Relaxed structures: Fm-3m Au(100) on P42/mnm MgSb2O6(100)

10 cells of Au(100) on 2 of MgSb2O6(100), with [021] along [001]; the film is strained by +1.2% and +0.7% in the plane and −1.6% along its normal. The learned potential PET-MAD placed the film on the substrate, for up to three pairs of terminations. DFT then relaxed up to 6 Å on each side of the interface, with the rest of the substrate held and the rest of the film rigid, and the same atoms of each slab alone.

The interface (Au60Mg16O96Sb32), relaxed in r2SCAN+rVV10:
204
Lattice="0 9.2538 0 -9.3006 0 0 0 0 44.8" pbc="T T F"
O -6.383 2.961 7.151
O -1.733 2.961 7.151
O -6.38 6.292 7.151
O -1.729 6.292 7.151
O -6.156 0 7.281
O -1.505 0 7.281
Mg -6.933 4.627 8.124
Mg -2.282 4.627 8.124
Sb -6.891 1.557 8.259
Sb -2.241 1.557 8.259
Sb -6.89 7.695 8.258
Sb -2.24 7.695 8.258
O -7.99 0 8.984
O -3.34 0 8.984
O -8.031 3.017 9.096
O -3.381 3.017 9.096
O -8.033 6.237 9.095
O -3.382 6.237 9.095
O -5.622 1.556 9.735
O -0.971 1.556 9.735
O -5.605 4.627 9.701
O -0.955 4.627 9.701
O -5.623 7.698 9.736
O -0.973 7.698 9.736
Mg -9.277 0 10.613
Mg -4.627 0 10.613
Sb -4.665 3.082 10.586
Sb -0.014 3.082 10.586
Sb -4.665 6.173 10.586
Sb -0.015 6.173 10.586
O -8.358 1.589 11.496
O -3.708 1.589 11.496
O -8.414 4.628 11.463
O -3.764 4.628 11.463
O -8.358 7.665 11.496
O -3.708 7.665 11.496
O -6.045 3.043 12.014
O -1.395 3.043 12.014
O -6.044 6.211 12.015
O -1.394 6.211 12.015
O -6.079 0.001 12.051
O -1.429 0.001 12.051
Sb -6.975 1.55 12.93
Sb -2.325 1.55 12.93
Mg -6.975 4.627 12.93
Mg -2.325 4.627 12.93
Sb -6.975 7.703 12.93
Sb -2.325 7.703 12.93
O -7.864 0 13.818
O -3.213 0 13.818
O -7.896 3.041 13.851
O -3.246 3.041 13.851
O -7.896 6.212 13.851
O -3.246 6.212 13.851
O -5.571 1.585 14.334
O -0.921 1.585 14.334
O -5.571 7.668 14.334
O -0.921 7.668 14.334
O -5.539 4.627 14.367
O -0.888 4.627 14.367
Mg -4.65 0 15.255
Mg 0 0 15.255
Sb -4.65 3.076 15.255
Sb 0 3.076 15.255
Sb -4.65 6.177 15.255
Sb 0 6.177 15.255
O -8.412 4.627 16.143
O -3.762 4.627 16.143
O -8.38 1.585 16.176
O -3.729 1.585 16.176
O -8.38 7.668 16.176
O -3.729 7.668 16.176
O -6.087 0 16.692
O -1.437 0 16.692
O -6.055 3.041 16.659
O -1.404 3.041 16.659
O -6.055 6.212 16.659
O -1.404 6.212 16.659
Sb -6.975 1.55 17.58
Sb -2.325 1.55 17.58
Mg -6.975 4.627 17.58
Mg -2.325 4.627 17.58
Sb -6.975 7.703 17.58
Sb -2.325 7.703 17.58
O -7.864 0 18.468
O -3.213 0 18.468
O -7.896 3.041 18.501
O -3.246 3.041 18.501
O -7.896 6.212 18.501
O -3.246 6.212 18.501
O -5.571 1.585 18.984
O -0.921 1.585 18.984
O -5.539 4.627 19.017
O -0.888 4.627 19.017
O -5.571 7.668 18.984
O -0.921 7.668 18.984
Mg -4.65 0 19.905
Mg 0 0 19.905
Sb -4.65 3.076 19.905
Sb 0 3.076 19.905
Sb -4.65 6.177 19.905
Sb 0 6.177 19.905
O -3.723 1.584 20.78
O -8.397 4.627 20.798
O -3.77 4.624 20.779
O -8.357 7.659 20.848
O -3.725 7.672 20.775
O -8.361 1.6 20.857
O -6.017 3.026 21.346
O -1.401 3.051 21.326
O -6.019 6.225 21.338
O -1.401 6.202 21.326
O -1.437 9.242 21.347
O -6.067 0.011 21.372
Sb -2.357 1.546 22.193
Sb -2.38 7.685 22.207
Sb -6.944 1.548 22.272
Mg -6.866 4.625 22.261
Mg -2.437 4.627 22.261
Sb -6.938 7.718 22.253
O -3.273 9.252 23.02
O -7.9 0.004 23.136
O -3.308 2.983 23.135
O -7.879 6.196 23.135
O -3.351 6.243 23.114
O -7.892 3.068 23.158
O -1.004 1.592 23.647
O -0.988 4.655 23.693
O -1.023 7.675 23.654
O -5.681 1.566 23.79
O -5.494 4.591 23.801
O -5.67 7.686 23.753
Sb -9.273 6.21 24.445
Sb -0.008 3.095 24.453
Mg -4.544 9.223 24.507
Mg -0.021 0.017 24.563
Sb -4.54 3.036 24.736
Sb -4.612 6.175 24.741
O -3.363 4.629 25.342
O -3.592 7.702 25.438
O -3.615 1.45 25.472
O -8.557 4.65 25.478
O -8.75 7.607 25.631
O -8.859 1.715 25.694
Au -6.029 6.195 27.089
Au -5.362 3.49 27.266
Au -2.271 4.37 27.39
Au -4.246 0.781 27.525
Au -3.029 7.236 27.476
Au -6.825 8.848 27.513
Au -1.463 1.629 27.592
Au -7.789 2.257 27.649
Au -8.795 5.322 27.728
Au -0.386 8.22 27.672
Au -4.217 5.324 29.357
Au -3.291 2.634 29.492
Au -0.492 3.437 29.508
Au -6.881 4.34 29.495
Au -1.458 6.214 29.519
Au -7.754 7.104 29.545
Au -4.996 8.051 29.462
Au -5.975 1.572 29.587
Au -2.299 9.037 29.562
Au -8.791 0.639 29.659
Au -8.811 5.281 31.538
Au -4.139 0.684 31.57
Au -1.379 1.607 31.592
Au -7.88 2.544 31.574
Au -5.074 3.47 31.574
Au -2.309 4.383 31.578
Au -5.974 6.206 31.56
Au -3.23 7.151 31.569
Au -0.423 8.025 31.588
Au -6.912 8.968 31.594
Au -8.799 0.666 33.617
Au -6.009 1.592 33.617
Au -3.219 2.517 33.617
Au -0.429 3.442 33.617
Au -6.939 4.368 33.617
Au -4.149 5.293 33.617
Au -1.359 6.218 33.617
Au -7.869 7.144 33.617
Au -5.079 8.069 33.617
Au -2.289 8.995 33.617
Au -4.152 0.66 35.651
Au -1.362 1.585 35.651
Au -7.872 2.511 35.651
Au -5.082 3.436 35.651
Au -2.292 4.362 35.651
Au -8.802 5.287 35.651
Au -6.012 6.212 35.651
Au -3.222 7.138 35.651
Au -0.432 8.063 35.651
Au -6.942 8.989 35.651
Au -8.802 0.661 37.65
Au -6.011 1.587 37.65
Au -3.221 2.512 37.65
Au -0.431 3.438 37.65
Au -6.942 4.363 37.65
Au -4.151 5.288 37.65
Au -1.361 6.214 37.65
Au -7.872 7.139 37.65
Au -5.082 8.065 37.65
Au -2.291 8.99 37.65

The strained slab of Fm-3m Au(100) alone (Au60), relaxed in r2SCAN+rVV10:
60
Lattice="0 9.2538 0 -9.3006 0 0 0 0 24" pbc="T T F"
Au -4.155 0.661 6.955
Au -1.365 1.587 6.955
Au -7.875 2.514 6.954
Au -5.086 3.438 6.954
Au -2.296 4.364 6.954
Au -8.806 5.288 6.955
Au -6.016 6.214 6.954
Au -3.227 7.139 6.955
Au -0.435 8.065 6.955
Au -6.945 8.992 6.955
Au -8.807 0.661 8.943
Au -6.017 1.587 8.944
Au -3.227 2.511 8.943
Au -0.437 3.436 8.943
Au -6.948 4.363 8.944
Au -4.157 5.287 8.943
Au -1.367 6.213 8.943
Au -7.878 7.139 8.942
Au -5.088 8.063 8.943
Au -2.297 8.989 8.944
Au -4.16 0.658 10.978
Au -1.37 1.584 10.978
Au -7.881 2.509 10.978
Au -5.09 3.434 10.979
Au -2.3 4.36 10.978
Au -8.811 5.285 10.978
Au -6.02 6.211 10.978
Au -3.23 7.136 10.978
Au -0.44 8.061 10.978
Au -6.951 8.987 10.978
Au -8.813 0.656 13.01
Au -6.023 1.581 13.01
Au -3.233 2.507 13.01
Au -0.443 3.432 13.01
Au -6.953 4.357 13.01
Au -4.163 5.283 13.01
Au -1.373 6.208 13.01
Au -7.883 7.134 13.01
Au -5.093 8.059 13.01
Au -2.303 8.984 13.01
Au -4.166 0.65 15.044
Au -1.376 1.575 15.044
Au -7.886 2.501 15.044
Au -5.096 3.426 15.044
Au -2.306 4.351 15.044
Au -8.816 5.277 15.044
Au -6.026 6.202 15.044
Au -3.236 7.127 15.044
Au -0.446 8.053 15.044
Au -6.956 8.978 15.044
Au -8.816 0.651 17.043
Au -6.025 1.577 17.043
Au -3.235 2.502 17.043
Au -0.445 3.427 17.043
Au -6.955 4.353 17.043
Au -4.165 5.278 17.043
Au -1.375 6.203 17.043
Au -7.886 7.129 17.043
Au -5.095 8.054 17.043
Au -2.305 8.979 17.043
